Sn2SiO2 (I-4m2)

This crystal was derived from Sn2CO2 (I-4m2; itself a randomly generated crystal) by replacing C by Si.

Method
GPAW relaxed the cell in PBE+D3(BJ), with GPAW's PBE PAW data sets, plane waves to 800 eV, Gaussian smearing of 0.1 eV, D3(BJ) dispersion.

Computing times, on virtual CPUs of a shared server
Method | k-points | One run
PBE+D3(BJ) (GPAW) | 10×10×10 | 3.1 min on 8 CPUs
One run is the wall time to compute the 5-atom cell from scratch, at fixed geometry with those k-points, plus any analysis of its bands, orbitals and charges, which differs between methods.

A machine-learned potential finds that this structure, once disturbed, distorts and gains at least 326 meV per atom. The density of states is a broadened average over interpolated bands, and can be 20% or more from the value at the Fermi level itself.

Structure
The crystal is tetragonal (I-4m2). Its primitive cell in JSON:
{"lattice_angstrom": [[0.0, -3.7266, 0.0], [-3.7266, 0.0, 0.0], [1.8633, -1.8633, -6.7421]], "species": ["Si", "O", "O", "Sn", "Sn"], "fractional": [[0.5, 0.5, 0.0], [0.8004, 0.1996, 0.3992], [0.1996, 0.8004, 0.6008], [0.867, 0.633, 0.2659], [0.633, 0.867, 0.7341]]}

Properties
Property | PBE+D3(BJ)
Formation energy (eV/atom) | −0.422
Volume per atom (Å³) | 18.73
Density of states at E_F (states/eV per atom) | 0.35

It has no band gap in PBE+D3(BJ), and the states at the Fermi level are mainly Si p, O p, Sn s and Sn p.